Relaxed structures from a DFT study of interstitial H at the Σ5 (310)[001] symmetric tilt grain boundary in L12 Al3Sc

They can include metastable forms and reference structures, such as a clean host or a free molecule. Learned potentials proposed many of the starting structures, and made any amorphous part.

A periodic cell (Al132HSc44), relaxed in r2SCAN with the first 24 atoms held:
177
Lattice="8.1732 0 0 4.0866 12.923 0 0 0 29.1493" pbc="T T T"
Al 3.065 8.679 0.652
Al 7.152 8.679 0.652
Al 3.065 2.18 0.864
Al 7.152 2.18 0.864
Al 1.022 0.281 1.239
Al 5.108 0.281 1.239
Al 5.108 6.674 1.205
Al 9.195 6.674 1.205
Al 3.065 4.714 1.862
Al 7.152 4.714 1.862
Sc 7.152 11.267 1.947
Sc 11.238 11.267 1.947
Al 3.065 8.885 27.265
Al 7.152 8.885 27.265
Al 3.065 2.257 27.366
Al 7.152 2.257 27.366
Sc 5.108 10.694 28.375
Sc 9.195 10.694 28.375
Al 7.152 12.734 28.604
Al 11.238 12.734 28.604
Sc 5.108 3.984 28.725
Sc 9.195 3.984 28.725
Al 3.065 6.12 28.768
Al 7.152 6.12 28.768
Al 5.108 9.312 2.429
Al 9.194 9.312 2.43
Al 1.022 2.921 2.502
Al 5.108 2.92 2.501
Sc 3.065 7.358 3.215
Sc 7.151 7.358 3.215
Al 3.066 0.923 3.252
Al 7.152 0.923 3.252
Al 5.108 5.43 3.849
Al 9.195 5.431 3.85
Al 5.107 11.91 3.847
Al 9.194 11.911 3.847
Sc 3.066 3.52 4.534
Sc 7.151 3.52 4.534
Al 7.151 9.95 4.485
Al 11.237 9.95 4.485
Al 1.021 1.568 5.147
Al 5.108 1.568 5.148
Al 5.107 8.016 5.142
Al 9.194 8.016 5.141
Al 3.064 6.082 5.81
Al 7.151 6.082 5.81
Sc 7.149 12.547 5.782
Sc 11.237 12.548 5.782
Al 5.107 10.6 6.428
Al 9.194 10.599 6.429
Al 5.107 4.153 6.467
Al 9.194 4.154 6.465
Al 3.063 2.207 7.104
Al 7.15 2.207 7.105
Sc 3.064 8.657 7.098
Sc 7.148 8.657 7.098
Al 1.019 0.27 7.726
Al 5.106 0.275 7.722
Al 5.106 6.723 7.742
Al 9.193 6.721 7.738
Sc 3.062 4.786 8.416
Sc 7.148 4.786 8.417
Al 7.145 11.247 8.355
Al 11.239 11.247 8.356
Al 5.106 9.297 9.031
Al 9.192 9.29 9.025
Al 1.018 2.847 9.061
Al 5.105 2.848 9.065
Sc 3.06 0.893 9.666
Sc 7.15 0.894 9.666
Al 3.063 7.357 9.735
Al 7.147 7.357 9.735
Al 5.105 11.897 10.296
Al 9.192 11.901 10.257
Al 5.104 5.462 10.359
Al 9.191 5.462 10.359
Sc 7.15 9.958 10.896
Sc 11.234 9.958 10.896
Al 3.061 3.437 11.011
Al 7.149 3.437 11.01
Al 1.019 1.518 11.647
Al 5.106 1.503 11.647
Al 9.193 8.055 11.731
Al 5.106 8.064 11.765
Al 7.135 12.479 12.31
Al 11.248 12.479 12.31
Sc 3.065 6.021 12.365
Sc 7.146 6.021 12.365
Al 5.105 4.022 12.685
Al 9.191 4.032 12.69
Al 9.191 10.687 12.709
Al 5.105 10.649 12.792
Sc 3.064 2.214 13.798
Sc 7.146 2.215 13.797
Al 5.105 0.15 14.042
Al 1.018 0.177 14.033
H 9.192 9.509 14.106
Al 5.107 6.816 14.192
Al 9.193 6.787 14.191
Sc 3.014 8.945 14.164
Sc 7.197 8.946 14.165
Al 9.196 4.244 15.229
Al 5.107 4.255 15.222
Al 5.105 10.732 15.443
Al 9.193 10.811 15.513
Al 3.064 6.255 15.786
Al 7.152 6.255 15.786
Al 7.146 12.655 15.834
Al 11.242 12.655 15.834
Al 5.108 8.212 16.441
Sc 1.022 1.667 16.525
Sc 5.108 1.665 16.524
Al 9.195 8.198 16.473
Al 3.067 3.616 17.011
Al 7.149 3.616 17.01
Al 7.158 10.01 17.086
Al 11.227 10.01 17.087
Sc 5.108 5.568 17.797
Sc 9.194 5.561 17.8
Al 5.108 12.012 17.834
Al 9.195 12.025 17.874
Al 3.064 1.026 18.436
Al 7.154 1.026 18.436
Al 3.061 7.494 18.439
Al 7.155 7.494 18.44
Al 1.022 2.976 19.072
Al 5.109 2.978 19.071
Sc 5.107 9.411 19.115
Sc 9.194 9.413 19.134
Al 3.064 4.911 19.73
Al 7.15 4.912 19.73
Al 7.149 11.364 19.742
Al 11.239 11.364 19.742
Sc 1.022 0.383 20.374
Sc 5.109 0.386 20.379
Al 5.108 6.844 20.395
Al 9.194 6.841 20.399
Al 3.064 2.329 21.018
Al 7.151 2.329 21.018
Al 3.066 8.775 21.053
Al 7.15 8.775 21.053
Sc 5.108 4.27 21.688
Sc 9.195 4.268 21.688
Al 5.108 10.72 21.691
Al 9.195 10.721 21.696
Al 3.065 6.204 22.323
Al 7.151 6.204 22.323
Al 7.151 12.657 22.317
Al 11.239 12.657 22.317
Al 1.022 1.68 22.951
Al 5.109 1.681 22.952
Sc 5.109 8.14 23.002
Sc 9.196 8.139 23.002
Al 3.066 3.631 23.623
Al 7.152 3.631 23.623
Al 7.153 10.078 23.649
Al 11.239 10.077 23.65
Al 5.108 5.566 24.321
Al 9.195 5.566 24.322
Sc 5.109 12.031 24.255
Sc 9.196 12.031 24.256
Al 3.066 1.025 24.882
Al 7.152 1.025 24.882
Al 3.067 7.458 24.942
Al 7.153 7.458 24.942
Sc 1.022 2.966 25.489
Sc 5.108 2.967 25.49
Al 5.108 9.485 25.593
Al 9.195 9.485 25.594
Al 7.151 11.402 26.229
Al 11.238 11.402 26.229
Al 3.065 4.861 26.343
Al 7.152 4.861 26.343
Al 1.022 0.446 26.899
Al 5.108 0.446 26.899
Sc 5.108 6.899 26.944
Sc 9.195 6.899 26.944

A periodic cell (Al132HSc44), relaxed in r2SCAN with the first 24 atoms held:
177
Lattice="8.1732 0 0 4.0866 12.923 0 0 0 29.1493" pbc="T T T"
Al 3.065 8.679 0.652
Al 7.152 8.679 0.652
Al 3.065 2.18 0.864
Al 7.152 2.18 0.864
Al 1.022 0.281 1.239
Al 5.108 0.281 1.239
Al 5.108 6.674 1.205
Al 9.195 6.674 1.205
Al 3.065 4.714 1.862
Al 7.152 4.714 1.862
Sc 7.152 11.267 1.947
Sc 11.238 11.267 1.947
Al 3.065 8.885 27.265
Al 7.152 8.885 27.265
Al 3.065 2.257 27.366
Al 7.152 2.257 27.366
Sc 5.108 10.694 28.375
Sc 9.195 10.694 28.375
Al 7.152 12.734 28.604
Al 11.238 12.734 28.604
Sc 5.108 3.984 28.725
Sc 9.195 3.984 28.725
Al 3.065 6.12 28.768
Al 7.152 6.12 28.768
Al 5.109 9.314 2.431
Al 9.195 9.313 2.431
Al 1.023 2.921 2.503
Al 5.11 2.921 2.503
Sc 3.067 7.361 3.216
Sc 7.154 7.361 3.216
Al 3.068 0.923 3.254
Al 7.155 0.923 3.254
Al 5.111 5.433 3.849
Al 9.198 5.433 3.849
Al 5.11 11.912 3.85
Al 9.196 11.912 3.85
Sc 3.069 3.523 4.536
Sc 7.155 3.523 4.535
Al 7.154 9.954 4.489
Al 11.24 9.953 4.488
Al 5.111 8.021 5.145
Al 9.198 8.021 5.145
Al 1.026 1.57 5.15
Al 5.112 1.57 5.151
Al 3.068 6.088 5.812
Al 7.155 6.088 5.812
Sc 11.242 12.55 5.787
Sc 7.155 12.55 5.788
Al 5.113 10.604 6.435
Al 9.2 10.604 6.434
Al 5.113 4.158 6.467
Al 9.199 4.157 6.467
Al 3.07 2.21 7.107
Al 7.158 2.21 7.106
Sc 3.068 8.663 7.104
Sc 7.156 8.664 7.105
Al 1.028 0.275 7.731
Al 5.114 0.275 7.732
Al 5.112 6.729 7.741
Al 9.198 6.729 7.74
Sc 3.068 4.794 8.416
Sc 7.156 4.793 8.417
Al 7.158 11.253 8.368
Al 11.245 11.251 8.367
Al 5.114 9.299 9.04
Al 9.201 9.3 9.042
Al 1.028 2.853 9.061
Al 5.113 2.855 9.059
Sc 3.073 0.9 9.674
Sc 7.161 0.901 9.671
Al 3.069 7.366 9.74
Al 7.155 7.367 9.738
Al 5.117 11.902 10.296
Al 9.203 11.906 10.305
Al 5.11 5.471 10.357
Al 9.196 5.478 10.355
Sc 7.158 9.964 10.911
Sc 11.248 9.961 10.909
Al 3.072 3.454 11.002
Al 7.158 3.451 11.004
Al 1.034 1.526 11.648
Al 5.122 1.537 11.641
Al 5.112 8.067 11.762
Al 9.199 8.065 11.762
Al 7.166 12.483 12.328
Al 11.278 12.481 12.302
Sc 3.067 6.027 12.363
Sc 7.151 6.032 12.359
Al 5.121 4.046 12.686
Al 9.194 4.058 12.68
Al 5.116 10.664 12.796
Al 9.2 10.653 12.784
Sc 7.191 2.239 13.776
Sc 3.069 2.26 13.764
Al 1.048 0.181 14.048
Al 5.17 0.178 13.983
Al 5.105 6.809 14.189
Al 9.192 6.794 14.192
Sc 3.045 8.945 14.158
Sc 7.152 8.929 14.155
H 4.013 1.1 15.041
Al 9.204 4.234 15.224
Al 5.111 4.255 15.224
Al 5.091 10.71 15.448
Al 9.171 10.76 15.425
Al 3.063 6.245 15.781
Al 7.147 6.252 15.784
Al 11.234 12.653 15.81
Al 7.106 12.577 15.883
Al 5.094 8.193 16.445
Al 9.189 8.205 16.438
Sc 1.009 1.659 16.531
Sc 5.108 1.665 16.525
Al 3.061 3.617 17.014
Al 7.152 3.614 17.005
Al 7.137 9.976 17.083
Al 11.215 10.005 17.074
Sc 5.104 5.561 17.798
Sc 9.189 5.559 17.795
Al 5.09 11.992 17.833
Al 9.188 11.999 17.832
Al 3.058 1.017 18.426
Al 7.146 1.008 18.427
Al 3.055 7.486 18.43
Al 7.145 7.485 18.435
Al 1.015 2.972 19.071
Al 5.103 2.976 19.075
Sc 5.092 9.397 19.117
Sc 9.186 9.4 19.114
Al 3.058 4.905 19.727
Al 7.146 4.905 19.727
Al 7.139 11.352 19.721
Al 11.226 11.352 19.735
Sc 1.016 0.374 20.363
Sc 5.1 0.375 20.362
Al 5.102 6.836 20.394
Al 9.188 6.835 20.394
Al 3.059 2.323 21.013
Al 7.144 2.322 21.014
Al 3.057 8.766 21.048
Al 7.144 8.769 21.048
Sc 5.103 4.265 21.688
Sc 9.19 4.263 21.685
Al 5.102 10.714 21.686
Al 9.186 10.715 21.685
Al 3.059 6.199 22.323
Al 7.147 6.2 22.321
Al 7.146 12.651 22.307
Al 11.232 12.652 22.308
Al 1.016 1.676 22.946
Al 5.103 1.676 22.945
Sc 5.103 8.135 22.999
Sc 9.19 8.135 22.999
Al 3.061 3.627 23.621
Al 7.148 3.627 23.621
Al 7.148 10.074 23.644
Al 11.235 10.074 23.643
Sc 5.105 12.028 24.249
Sc 9.191 12.028 24.25
Al 5.105 5.562 24.32
Al 9.191 5.562 24.32
Al 3.062 1.022 24.878
Al 7.149 1.022 24.878
Al 3.063 7.456 24.94
Al 7.15 7.456 24.941
Sc 1.019 2.963 25.487
Sc 5.106 2.963 25.487
Al 5.106 9.483 25.591
Al 9.193 9.483 25.591
Al 7.149 11.401 26.227
Al 11.235 11.401 26.226
Al 3.063 4.859 26.342
Al 7.15 4.859 26.341
Al 1.021 0.444 26.896
Al 5.107 0.445 26.896
Sc 5.107 6.898 26.943
Sc 9.194 6.898 26.943

A slab (Al132HSc44), relaxed in r2SCAN with the first 24 atoms held:
177
Lattice="8.1732 0 0 4.0866 12.923 0 0 0 42.1" pbc="T T F"
Al 3.065 2.261 19.645
Al 7.152 2.261 19.645
Al 3.065 8.894 19.55
Al 7.152 8.894 19.55
Sc 5.108 10.706 20.662
Sc 9.195 10.706 20.662
Al 7.152 12.741 20.888
Al 11.238 12.741 20.888
Sc 5.108 3.992 20.997
Sc 9.195 3.992 20.997
Al 3.065 6.126 21.046
Al 7.152 6.126 21.046
Al 3.065 8.679 22.084
Al 7.152 8.679 22.084
Al 3.065 2.187 22.296
Al 7.152 2.187 22.296
Al 5.108 6.667 22.637
Al 9.195 6.667 22.637
Al 1.022 0.276 22.675
Al 5.108 0.276 22.675
Al 3.065 4.716 23.289
Al 7.152 4.716 23.289
Sc 7.152 11.261 23.374
Sc 11.238 11.261 23.374
Al 5.105 6.787 6.478
Al 9.192 6.757 6.468
Sc 3.056 8.966 6.634
Sc 7.154 8.966 6.635
H 5.089 2.862 6.828
Al 9.189 4.308 7.491
Al 5.103 4.368 7.52
Al 5.108 10.818 7.556
Al 9.195 10.799 7.565
Al 7.161 12.492 8.049
Al 11.226 12.492 8.048
Al 3.038 6.329 8.155
Al 7.175 6.33 8.155
Sc 1.022 1.645 8.62
Sc 5.111 1.711 8.602
Al 5.103 8.247 8.765
Al 9.188 8.262 8.768
Al 3.021 3.656 9.323
Al 7.188 3.655 9.319
Al 7.149 10.037 9.407
Al 11.239 10.036 9.406
Al 5.107 11.986 10.044
Al 9.194 11.99 10.041
Sc 5.107 5.574 10.107
Sc 9.192 5.631 10.149
Al 3.069 1.008 10.6
Al 7.145 1.009 10.6
Al 3.069 7.517 10.754
Al 7.146 7.517 10.754
Al 1.023 2.966 11.299
Al 5.109 2.959 11.309
Sc 5.107 9.417 11.456
Sc 9.195 9.42 11.465
Al 3.07 4.888 12.01
Al 7.145 4.888 12.01
Al 7.152 11.372 11.988
Al 11.237 11.372 11.988
Sc 1.021 0.377 12.599
Sc 5.108 0.375 12.601
Al 5.108 6.834 12.703
Al 9.195 6.842 12.709
Al 3.068 2.32 13.258
Al 7.148 2.32 13.26
Al 3.065 8.785 13.361
Al 7.148 8.785 13.36
Sc 5.108 4.251 13.968
Sc 9.195 4.253 13.96
Al 5.108 10.733 13.97
Al 9.195 10.735 13.972
Al 3.066 6.196 14.621
Al 7.151 6.197 14.621
Al 7.152 12.667 14.571
Al 11.238 12.666 14.571
Al 1.021 1.677 15.209
Al 5.108 1.677 15.214
Sc 5.108 8.144 15.293
Sc 9.194 8.144 15.29
Al 3.065 3.624 15.896
Al 7.151 3.624 15.896
Al 7.152 10.086 15.928
Al 11.238 10.086 15.928
Sc 5.108 12.038 16.529
Sc 9.195 12.038 16.531
Al 5.108 5.562 16.605
Al 9.195 5.563 16.607
Al 3.064 1.029 17.15
Al 7.151 1.029 17.15
Al 3.064 7.459 17.227
Al 7.151 7.459 17.228
Sc 1.021 2.963 17.761
Sc 5.108 2.965 17.765
Al 5.108 9.492 17.878
Al 9.195 9.492 17.877
Al 7.151 11.412 18.508
Al 11.239 11.412 18.508
Al 3.064 4.863 18.621
Al 7.153 4.863 18.621
Al 1.022 0.452 19.177
Al 5.108 0.452 19.177
Sc 5.108 6.906 19.224
Sc 9.195 6.908 19.227
Al 1.021 2.922 23.929
Al 5.107 2.922 23.929
Al 5.109 9.307 23.864
Al 9.196 9.307 23.864
Sc 3.065 7.353 24.644
Sc 7.151 7.353 24.644
Al 3.064 0.915 24.686
Al 7.15 0.915 24.686
Al 5.107 5.428 25.288
Al 9.194 5.429 25.288
Al 5.109 11.903 25.281
Al 9.195 11.902 25.282
Al 7.152 9.944 25.919
Al 11.238 9.944 25.919
Sc 3.063 3.515 25.958
Sc 7.149 3.514 25.958
Al 1.02 1.563 26.587
Al 5.107 1.563 26.587
Al 5.108 8.011 26.576
Al 9.194 8.011 26.576
Al 3.063 6.078 27.249
Al 7.15 6.078 27.248
Sc 7.151 12.54 27.222
Sc 11.238 12.54 27.222
Al 5.106 4.144 27.904
Al 9.193 4.144 27.904
Al 5.107 10.595 27.87
Al 9.194 10.595 27.87
Al 3.063 2.206 28.545
Al 7.15 2.206 28.545
Sc 3.064 8.653 28.534
Sc 7.151 8.653 28.534
Al 1.021 0.275 29.17
Al 5.108 0.275 29.17
Al 5.107 6.725 29.181
Al 9.193 6.725 29.181
Al 7.151 11.248 29.813
Al 11.238 11.248 29.813
Sc 3.063 4.789 29.868
Sc 7.15 4.789 29.868
Al 1.021 2.847 30.5
Al 5.107 2.847 30.5
Al 5.107 9.299 30.471
Al 9.193 9.299 30.471
Sc 3.064 0.905 31.115
Sc 7.15 0.905 31.115
Al 3.063 7.373 31.183
Al 7.15 7.373 31.183
Al 5.107 11.904 31.744
Al 9.194 11.904 31.744
Al 5.107 5.419 31.836
Al 9.194 5.419 31.836
Sc 7.151 9.971 32.37
Sc 11.238 9.971 32.37
Al 3.063 3.469 32.48
Al 7.149 3.469 32.48
Al 1.02 1.518 33.119
Al 5.107 1.518 33.119
Al 5.106 8.031 33.091
Al 9.192 8.031 33.091
Sc 3.063 6.073 33.781
Sc 7.149 6.073 33.781
Al 7.15 12.474 33.858
Al 11.237 12.474 33.858
Al 5.106 4.099 34.299
Al 9.193 4.099 34.299
Al 5.109 10.722 34.256
Al 9.196 10.722 34.256
Sc 3.063 2.185 35.087
Sc 7.149 2.185 35.087
Al 1.018 0.209 35.594
Al 5.105 0.209 35.594

A slab (Al132HSc44), relaxed in r2SCAN with the first 24 atoms held:
177
Lattice="8.1732 0 0 4.0866 12.923 0 0 0 42.1" pbc="T T F"
Al 3.065 2.261 19.645
Al 7.152 2.261 19.645
Al 3.065 8.894 19.55
Al 7.152 8.894 19.55
Sc 5.108 10.706 20.662
Sc 9.195 10.706 20.662
Al 7.152 12.741 20.888
Al 11.238 12.741 20.888
Sc 5.108 3.992 20.997
Sc 9.195 3.992 20.997
Al 3.065 6.126 21.046
Al 7.152 6.126 21.046
Al 3.065 8.679 22.084
Al 7.152 8.679 22.084
Al 3.065 2.187 22.296
Al 7.152 2.187 22.296
Al 5.108 6.667 22.637
Al 9.195 6.667 22.637
Al 1.022 0.276 22.675
Al 5.108 0.276 22.675
Al 3.065 4.716 23.289
Al 7.152 4.716 23.289
Sc 7.152 11.261 23.374
Sc 11.238 11.261 23.374
H 9.195 9.844 5.991
Al 9.195 6.682 6.532
Al 5.109 6.787 6.452
Sc 2.906 8.976 6.61
Sc 7.31 8.976 6.609
Al 5.105 4.327 7.465
Al 9.191 4.267 7.482
Al 5.11 10.758 7.527
Al 9.197 10.816 7.649
Al 7.152 12.457 8.029
Al 11.24 12.457 8.028
Al 3.092 6.328 8.172
Al 7.128 6.327 8.173
Sc 1.025 1.633 8.614
Sc 5.111 1.633 8.594
Al 5.106 8.257 8.754
Al 9.193 8.265 8.787
Al 3.07 3.641 9.275
Al 7.144 3.641 9.276
Al 7.156 10.037 9.412
Al 11.238 10.036 9.412
Al 5.109 11.962 10.027
Sc 5.109 5.619 10.139
Sc 9.196 5.617 10.123
Al 9.196 11.991 10.089
Al 3.073 1.019 10.6
Al 7.146 1.019 10.6
Al 3.071 7.523 10.754
Al 7.149 7.522 10.754
Al 1.024 2.973 11.282
Al 5.111 2.971 11.285
Sc 5.11 9.417 11.467
Sc 9.197 9.424 11.475
Al 3.066 4.887 12.006
Al 7.154 4.886 12.006
Al 7.151 11.373 12.001
Al 11.242 11.373 12.001
Sc 1.023 0.385 12.58
Sc 5.11 0.388 12.607
Al 5.11 6.842 12.708
Al 9.197 6.84 12.7
Al 3.065 2.328 13.251
Al 7.155 2.328 13.251
Al 3.068 8.787 13.366
Al 7.148 8.787 13.366
Sc 5.11 4.256 13.968
Sc 9.197 4.257 13.963
Al 5.111 10.739 13.974
Al 9.197 10.739 13.982
Al 3.067 6.197 14.622
Al 7.153 6.197 14.623
Al 7.152 12.671 14.57
Al 11.241 12.671 14.57
Al 1.023 1.681 15.205
Al 5.11 1.681 15.208
Sc 5.109 8.144 15.294
Sc 9.196 8.144 15.289
Al 3.065 3.629 15.897
Al 7.154 3.629 15.897
Al 7.153 10.089 15.931
Al 11.239 10.089 15.931
Sc 5.11 12.041 16.529
Sc 9.196 12.042 16.533
Al 5.109 5.565 16.609
Al 9.195 5.566 16.607
Al 3.064 1.032 17.149
Al 7.153 1.032 17.15
Al 3.065 7.459 17.229
Al 7.152 7.459 17.229
Sc 1.022 2.965 17.762
Sc 5.109 2.964 17.762
Al 5.109 9.494 17.878
Al 9.196 9.493 17.878
Al 7.153 11.413 18.507
Al 11.24 11.413 18.507
Al 3.066 4.864 18.621
Al 7.153 4.864 18.621
Al 1.022 0.453 19.177
Al 5.108 0.453 19.177
Sc 5.109 6.909 19.227
Sc 9.195 6.908 19.227
Al 1.021 2.923 23.93
Al 5.107 2.923 23.929
Al 5.109 9.308 23.864
Al 9.196 9.308 23.864
Sc 3.065 7.354 24.644
Sc 7.152 7.354 24.644
Al 3.064 0.916 24.686
Al 7.151 0.916 24.686
Al 5.108 5.43 25.287
Al 9.194 5.43 25.287
Al 5.109 11.904 25.281
Al 9.196 11.905 25.281
Al 7.152 9.946 25.919
Al 11.239 9.946 25.919
Sc 3.064 3.517 25.959
Sc 7.15 3.517 25.959
Al 1.021 1.565 26.587
Al 5.107 1.566 26.587
Al 5.109 8.013 26.576
Al 9.195 8.013 26.576
Al 3.064 6.08 27.248
Al 7.15 6.08 27.248
Sc 7.152 12.542 27.222
Sc 11.239 12.542 27.222
Al 5.107 4.147 27.904
Al 9.194 4.147 27.904
Al 5.108 10.598 27.869
Al 9.195 10.598 27.869
Al 3.064 2.209 28.545
Al 7.151 2.209 28.545
Sc 3.065 8.656 28.533
Sc 7.152 8.656 28.533
Al 1.022 0.278 29.17
Al 5.109 0.278 29.17
Al 5.108 6.728 29.181
Al 9.195 6.728 29.181
Al 7.152 11.251 29.813
Al 11.239 11.251 29.813
Sc 3.065 4.792 29.867
Sc 7.151 4.792 29.867
Al 1.022 2.851 30.499
Al 5.109 2.851 30.499
Al 5.108 9.303 30.47
Al 9.195 9.303 30.47
Sc 3.065 0.909 31.115
Sc 7.152 0.909 31.115
Al 3.065 7.378 31.182
Al 7.151 7.378 31.182
Al 5.109 11.908 31.744
Al 9.196 11.908 31.744
Al 5.109 5.423 31.834
Al 9.195 5.423 31.834
Sc 7.153 9.975 32.37
Sc 11.239 9.975 32.37
Al 3.064 3.473 32.478
Al 7.151 3.473 32.478
Al 1.022 1.521 33.118
Al 5.109 1.522 33.118
Al 5.107 8.036 33.09
Al 9.194 8.036 33.09
Sc 3.065 6.077 33.779
Sc 7.151 6.077 33.779
Al 7.152 12.478 33.858
Al 11.239 12.478 33.858
Al 5.108 4.104 34.297
Al 9.195 4.104 34.297
Al 5.111 10.726 34.256
Al 9.197 10.726 34.256
Sc 3.065 2.19 35.085
Sc 7.151 2.19 35.085
Al 1.02 0.214 35.594
Al 5.107 0.214 35.594

A slab (Al132HSc44), relaxed in r2SCAN with the first 24 atoms held:
177
Lattice="8.1732 0 0 4.0866 12.923 0 0 0 42.1" pbc="T T F"
Al 3.065 2.261 19.645
Al 7.152 2.261 19.645
Al 3.065 8.894 19.55
Al 7.152 8.894 19.55
Sc 5.108 10.706 20.662
Sc 9.195 10.706 20.662
Al 7.152 12.741 20.888
Al 11.238 12.741 20.888
Sc 5.108 3.992 20.997
Sc 9.195 3.992 20.997
Al 3.065 6.126 21.046
Al 7.152 6.126 21.046
Al 3.065 8.679 22.084
Al 7.152 8.679 22.084
Al 3.065 2.187 22.296
Al 7.152 2.187 22.296
Al 5.108 6.667 22.637
Al 9.195 6.667 22.637
Al 1.022 0.276 22.675
Al 5.108 0.276 22.675
Al 3.065 4.716 23.289
Al 7.152 4.716 23.289
Sc 7.152 11.261 23.374
Sc 11.238 11.261 23.374
Al 5.108 6.75 6.495
Al 9.195 6.75 6.495
Sc 3.064 8.952 6.646
Sc 7.151 8.952 6.646
Al 5.105 4.301 7.476
Al 9.191 4.301 7.476
Al 5.11 10.807 7.561
Al 9.197 10.807 7.56
Al 7.152 12.477 8.048
Al 11.239 12.477 8.048
Al 3.066 6.316 8.169
Al 7.153 6.316 8.169
Sc 1.024 1.638 8.607
Sc 5.111 1.638 8.607
Al 5.105 8.257 8.774
Al 9.192 8.257 8.774
Al 3.063 3.639 9.277
Al 7.15 3.64 9.277
Al 7.153 10.037 9.412
Al 11.239 10.037 9.412
Al 5.109 11.981 10.047
Al 9.196 11.981 10.047
Sc 5.109 5.611 10.134
Sc 9.195 5.611 10.134
Al 3.065 1.012 10.6
Al 7.152 1.012 10.6
Al 3.066 7.519 10.752
Al 7.153 7.519 10.752
Al 1.024 2.969 11.285
Al 5.111 2.969 11.285
Sc 5.109 9.42 11.467
Sc 9.196 9.42 11.467
Al 3.066 4.885 12.008
Al 7.153 4.885 12.008
Al 7.153 11.374 11.992
Al 11.239 11.374 11.992
Sc 1.023 0.382 12.596
Sc 5.11 0.382 12.596
Al 5.11 6.838 12.707
Al 9.196 6.838 12.707
Al 3.066 2.324 13.254
Al 7.153 2.324 13.254
Al 3.065 8.787 13.364
Al 7.151 8.787 13.364
Sc 5.109 4.253 13.965
Sc 9.196 4.253 13.965
Al 5.11 10.738 13.974
Al 9.197 10.738 13.974
Al 3.066 6.196 14.622
Al 7.153 6.196 14.622
Al 7.153 12.67 14.571
Al 11.239 12.67 14.571
Al 1.022 1.68 15.209
Al 5.109 1.68 15.209
Sc 5.109 8.145 15.291
Sc 9.196 8.145 15.291
Al 3.066 3.627 15.897
Al 7.152 3.627 15.897
Al 7.152 10.089 15.929
Al 11.239 10.089 15.929
Sc 5.109 12.041 16.53
Sc 9.196 12.041 16.53
Al 5.109 5.564 16.607
Al 9.195 5.564 16.607
Al 3.065 1.031 17.149
Al 7.152 1.031 17.149
Al 3.065 7.459 17.228
Al 7.152 7.459 17.228
Sc 1.022 2.965 17.763
Sc 5.109 2.965 17.763
Al 5.109 9.494 17.878
Al 9.196 9.494 17.878
Al 7.153 11.413 18.507
Al 11.239 11.413 18.507
Al 3.066 4.864 18.621
Al 7.152 4.864 18.621
Al 1.022 0.453 19.176
Al 5.108 0.452 19.176
Sc 5.109 6.909 19.227
Sc 9.195 6.909 19.226
Al 1.021 2.922 23.928
Al 5.107 2.922 23.929
Al 5.109 9.308 23.864
Al 9.196 9.308 23.864
Sc 3.065 7.355 24.644
Sc 7.152 7.355 24.644
Al 3.065 0.915 24.685
Al 7.151 0.915 24.685
Al 5.108 5.431 25.285
Al 9.194 5.43 25.285
Al 5.109 11.903 25.282
Al 9.196 11.904 25.281
Al 7.151 9.946 25.92
Al 11.24 9.946 25.92
Sc 3.063 3.516 25.955
Sc 7.15 3.516 25.956
Al 1.021 1.564 26.584
Al 5.107 1.565 26.585
Al 5.109 8.013 26.576
Al 9.195 8.012 26.576
Al 3.063 6.081 27.246
Al 7.151 6.081 27.246
Sc 7.153 12.54 27.224
Sc 11.237 12.54 27.223
Al 5.107 4.146 27.898
Al 9.194 4.147 27.898
Al 5.108 10.596 27.871
Al 9.195 10.597 27.87
Al 3.064 2.209 28.537
Al 7.15 2.209 28.537
Sc 3.063 8.656 28.536
Sc 7.154 8.656 28.536
Al 1.022 0.276 29.166
Al 5.109 0.277 29.17
Al 5.108 6.725 29.175
Al 9.194 6.725 29.179
Al 7.151 11.249 29.818
Al 11.239 11.249 29.818
Sc 3.062 4.79 29.862
Sc 7.153 4.79 29.862
Al 1.022 2.849 30.491
Al 5.109 2.851 30.48
Al 5.108 9.296 30.47
Al 9.195 9.298 30.477
Sc 3.059 0.908 31.107
Sc 7.158 0.909 31.107
Al 3.067 7.37 31.179
Al 7.148 7.37 31.179
Al 5.109 11.899 31.734
Al 5.109 5.417 31.826
Al 9.195 5.41 31.833
Al 9.195 11.905 31.775
Sc 7.142 9.962 32.372
Sc 11.25 9.962 32.371
Al 3.055 3.47 32.468
Al 7.159 3.47 32.468
Al 5.108 1.554 33.047
Al 1.021 1.521 33.124
Al 5.107 8.02 33.093
Al 9.193 8.014 33.077
Sc 3.056 6.067 33.776
Sc 7.159 6.066 33.775
Al 7.106 12.464 33.824
Al 11.284 12.464 33.823
Al 5.107 4.114 34.273
Al 9.195 4.079 34.325
Al 9.197 10.601 34.27
Al 5.11 10.705 34.273
Sc 3.127 2.168 35.067
Sc 7.087 2.169 35.068
Al 5.107 0.07 35.374
Al 1.02 0.228 35.601
H 5.111 1.495 36.299
